Relaxed point defects in MnFeCo2 (P4/mmm)

Each is one defect in a periodic cell, named by the atoms that it adds and removes. Nearby atoms may have rearranged, and its site needn't be the most stable one. Unless it was free, the lattice is the bulk crystal's, which may come from another functional.

One Co vacancy (Co31Fe16Mn16, net moment 142.4 μB), relaxed in r2SCAN:
63
Lattice="0 8.0458 -5.6765 8.0458 0 -5.6765 0 -8.0458 -5.6765" pbc="T T T"
Fe 6.038 -2.012 -14.188
Co 6.039 -4.028 -12.764
Co 6.039 0.005 -12.78
Fe 6.038 -2.011 -11.357
Mn 4.028 0.003 -11.358
Fe 6.03 2.011 -11.353
Fe 6.079 -6.034 -11.311
Fe 1.967 2.011 -11.311
Co 6.004 -4.01 -9.934
Co 0 -1.993 -9.934
Co 4.023 -2.011 -9.934
Co 2.042 -0.013 -9.934
Co 6.035 -0.002 -9.934
Co 4.022 2.011 -9.934
Co 2.042 4.036 -9.934
Co 6.035 4.025 -9.934
Fe 6.079 -6.034 -8.557
Mn 0 0.071 -8.556
Fe 1.967 2.011 -8.557
Mn 0 3.952 -8.556
Mn 4.018 -8.043 -8.51
Fe 2.016 -6.034 -8.515
Mn 0 -4.016 -8.515
Mn 4.018 -4.026 -8.51
Fe 2.007 -2.012 -8.511
Fe 6.038 -2.011 -8.511
Mn 4.028 0.003 -8.51
Fe 6.03 2.011 -8.515
Mn 4.028 4.02 -8.51
Co 2.007 -8.04 -7.088
Co 4.023 -6.034 -7.096
Co 2.007 -4.028 -7.088
Co 6.039 -4.028 -7.104
Co 0 -2.011 -7.096
Co 4.023 -2.011 -7.096
Co 2.007 0.005 -7.104
Co 6.039 0.005 -7.088
Co 0 2.011 -7.064
Co 4.023 2.011 -7.096
Co 2.007 4.017 -7.104
Co 4.023 6.034 -7.096
Mn 4.028 -4.026 -5.681
Fe 2.007 -2.011 -5.68
Fe 6.038 -2.012 -5.68
Mn 0 -0.007 -5.676
Mn 4.018 0.003 -5.681
Fe 2.016 2.011 -5.676
Mn 0 4.03 -5.676
Mn 4.018 4.02 -5.681
Fe 2.007 6.033 -5.68
Mn 0 -7.975 -5.635
Mn 0 -4.094 -5.635
Co 0 -2.03 -4.257
Co 4.023 -2.011 -4.257
Co 2.011 -0.002 -4.257
Co 6.004 -0.013 -4.257
Co 0 2.011 -4.257
Co 4.024 2.011 -4.257
Co 2.011 4.025 -4.257
Fe 2.007 -2.011 -2.835
Mn 0 -0.007 -2.838
Co 0 2.011 -1.45
Co 0 -2.011 -1.419
